Relaxed surfaces of YbRhIn2 (Cmcm)

Miller indices refer to the conventional cell with roughly a = 4.2 Å, b = 10.2 Å, c = 8.4 Å. A slab's termination, or an adsorbate's site, needn't be the most stable one. Unless it was free, the lattice is the bulk crystal's, which may come from another functional.

A (010) slab (8 In, 4 Rh and 4 Yb atoms), relaxed in RPBE:
16
Lattice="4.2645 0 0 0 8.2643 0 0 0 24.3835" pbc="T T F"
Yb 0 6.198 7.81
In 2.132 0.481 8.424
In 2.132 3.651 8.424
Rh 0 2.066 9.256
Rh 2.132 6.198 9.769
In 0 4.528 10.689
In 0 7.869 10.689
Yb 2.132 2.066 11.505
Yb 2.132 6.198 12.878
In 0 0.395 13.694
In 0 3.737 13.694
Rh 2.132 2.066 14.614
Rh 0 6.198 15.127
In 2.132 4.613 15.96
In 2.132 7.783 15.96
Yb 0 2.066 16.573

A (010) slab with C added as an adsorbate (1 C, 16 In, 8 Rh and 8 Yb atoms), relaxed in RPBE with the first 18 atoms held:
33
Lattice="-8.5291 0 0 -4.2645 -8.2643 0 0 0 24.3835" pbc="T T F"
Yb -8.529 -2.066 6.56
Yb -4.265 -2.066 6.56
In -10.661 -7.783 7.174
In -6.397 -7.783 7.174
In -10.661 -4.613 7.174
In -6.397 -4.613 7.174
Rh -8.529 -6.198 8.006
Rh -4.265 -6.198 8.006
Rh -6.397 -2.066 8.519
Rh -2.132 -2.066 8.519
In -8.529 -3.737 9.439
In -4.265 -3.737 9.439
In -8.529 -0.395 9.439
In -4.265 -0.395 9.439
Yb -10.661 -6.198 10.255
Yb -6.397 -6.198 10.255
Yb -6.397 -2.066 11.628
Yb -2.132 -2.066 11.628
In -8.529 -7.876 12.44
In -4.265 -7.884 12.408
In -4.265 -4.549 12.416
In -8.529 -4.568 12.485
Rh -10.699 -6.227 13.314
Rh -6.359 -6.227 13.314
Rh -4.265 -2.093 13.861
Rh -8.529 -2.011 14.029
In -6.302 -0.473 14.721
In -2.227 -0.473 14.721
In -6.217 -3.746 14.836
In -2.312 -3.746 14.836
C -8.529 -3.679 14.971
Yb -4.265 -6.402 15.308
Yb -8.529 -6.045 15.37

A (010) slab with C added as an adsorbate (1 C, 16 In, 8 Rh and 8 Yb atoms), relaxed in RPBE with the first 18 atoms held:
33
Lattice="-8.5291 0 0 -4.2645 -8.2643 0 0 0 24.3835" pbc="T T F"
Yb -8.529 -2.066 6.56
Yb -4.265 -2.066 6.56
In -10.661 -7.783 7.174
In -6.397 -7.783 7.174
In -10.661 -4.613 7.174
In -6.397 -4.613 7.174
Rh -8.529 -6.198 8.006
Rh -4.265 -6.198 8.006
Rh -6.397 -2.066 8.519
Rh -2.132 -2.066 8.519
In -8.529 -3.737 9.439
In -4.265 -3.737 9.439
In -8.529 -0.395 9.439
In -4.265 -0.395 9.439
Yb -10.661 -6.198 10.255
Yb -6.397 -6.198 10.255
Yb -6.397 -2.066 11.628
Yb -2.132 -2.066 11.628
In -8.514 -7.882 12.491
In -4.279 -7.882 12.491
In -8.513 -4.516 12.493
In -4.281 -4.516 12.493
Rh -6.397 -6.205 13.189
Rh -10.661 -6.199 13.301
Rh -8.528 -2.066 13.95
Rh -4.266 -2.066 13.95
In -2.132 -3.673 14.732
In -6.397 -0.459 14.734
In -6.397 -3.656 14.858
In -2.132 -0.477 14.855
C -6.397 -6.176 15.142
Yb -8.689 -6.199 15.512
Yb -4.105 -6.199 15.512

A (010) slab with CH3 added as an adsorbate (1 C, 3 H, 16 In, 8 Rh and 8 Yb atoms), relaxed in RPBE with the first 18 atoms held:
36
Lattice="-8.5291 0 0 -4.2645 -8.2643 0 0 0 24.3835" pbc="T T F"
Yb -8.529 -2.066 6.56
Yb -4.265 -2.066 6.56
In -10.661 -7.783 7.174
In -6.397 -7.783 7.174
In -10.661 -4.613 7.174
In -6.397 -4.613 7.174
Rh -8.529 -6.198 8.006
Rh -4.265 -6.198 8.006
Rh -6.397 -2.066 8.519
Rh -2.132 -2.066 8.519
In -8.529 -3.737 9.439
In -4.265 -3.737 9.439
In -8.529 -0.395 9.439
In -4.265 -0.395 9.439
Yb -10.661 -6.198 10.255
Yb -6.397 -6.198 10.255
Yb -6.397 -2.066 11.628
Yb -2.132 -2.066 11.628
In -8.486 -7.836 12.484
In -4.308 -7.836 12.483
In -8.485 -4.56 12.484
In -4.309 -4.56 12.483
Rh -10.663 -6.197 13.286
Rh -6.396 -6.197 13.551
Rh -8.528 -2.065 13.862
Rh -4.265 -2.067 13.862
In -2.131 -3.596 14.603
In -6.396 -0.533 14.607
In -6.397 -3.686 14.744
In -2.132 -0.444 14.742
Yb -8.839 -6.195 15.527
Yb -3.952 -6.194 15.526
C -10.592 -6.161 17.417
H -10.063 -7.06 17.807
H -10.015 -5.279 17.775
H -11.504 -6.121 18.052

A (010) slab with CH3 added as an adsorbate (1 C, 3 H, 16 In, 8 Rh and 8 Yb atoms), relaxed in RPBE with the first 18 atoms held:
36
Lattice="-8.5291 0 0 -4.2645 -8.2643 0 0 0 24.3835" pbc="T T F"
Yb -8.529 -2.066 6.56
Yb -4.265 -2.066 6.56
In -10.661 -7.783 7.174
In -6.397 -7.783 7.174
In -10.661 -4.613 7.174
In -6.397 -4.613 7.174
Rh -8.529 -6.198 8.006
Rh -4.265 -6.198 8.006
Rh -6.397 -2.066 8.519
Rh -2.132 -2.066 8.519
In -8.529 -3.737 9.439
In -4.265 -3.737 9.439
In -8.529 -0.395 9.439
In -4.265 -0.395 9.439
Yb -10.661 -6.198 10.255
Yb -6.397 -6.198 10.255
Yb -6.397 -2.066 11.628
Yb -2.132 -2.066 11.628
In -8.543 -4.543 12.432
In -8.526 -7.861 12.463
In -4.264 -7.861 12.469
In -4.253 -4.533 12.465
Rh -6.407 -6.209 13.296
Rh -10.665 -6.211 13.413
Rh -8.511 -2.093 13.823
Rh -4.232 -2.049 13.884
In -6.373 -3.668 14.688
In -2.141 -3.671 14.709
In -6.385 -0.501 14.701
In -2.088 -0.491 14.731
Yb -8.511 -6.186 15.313
Yb -4.385 -6.301 15.396
C -5.784 -7.932 16.979
H -4.724 -8.099 17.262
H -6.101 -6.933 17.353
H -2.089 -0.406 17.56

A (010) slab (16 In, 8 Rh and 8 Yb atoms), relaxed in RPBE with the first 18 atoms held:
32
Lattice="-8.5291 0 0 -4.2645 -8.2643 0 0 0 24.3835" pbc="T T F"
Yb -8.529 -2.066 6.56
Yb -4.265 -2.066 6.56
In -10.661 -7.783 7.174
In -6.397 -7.783 7.174
In -10.661 -4.613 7.174
In -6.397 -4.613 7.174
Rh -8.529 -6.198 8.006
Rh -4.265 -6.198 8.006
Rh -6.397 -2.066 8.519
Rh -2.132 -2.066 8.519
In -8.529 -3.737 9.439
In -4.265 -3.737 9.439
In -8.529 -0.395 9.439
In -4.265 -0.395 9.439
Yb -10.661 -6.198 10.255
Yb -6.397 -6.198 10.255
Yb -6.397 -2.066 11.628
Yb -2.132 -2.066 11.628
In -8.529 -7.862 12.452
In -4.265 -7.862 12.452
In -8.529 -4.534 12.452
In -4.265 -4.534 12.452
Rh -10.661 -6.198 13.391
Rh -6.397 -6.198 13.393
Rh -8.529 -2.066 13.865
Rh -4.265 -2.066 13.865
In -6.397 -3.648 14.706
In -2.132 -3.647 14.706
In -6.397 -0.485 14.706
In -2.132 -0.484 14.706
Yb -8.53 -6.198 15.344
Yb -4.264 -6.198 15.344
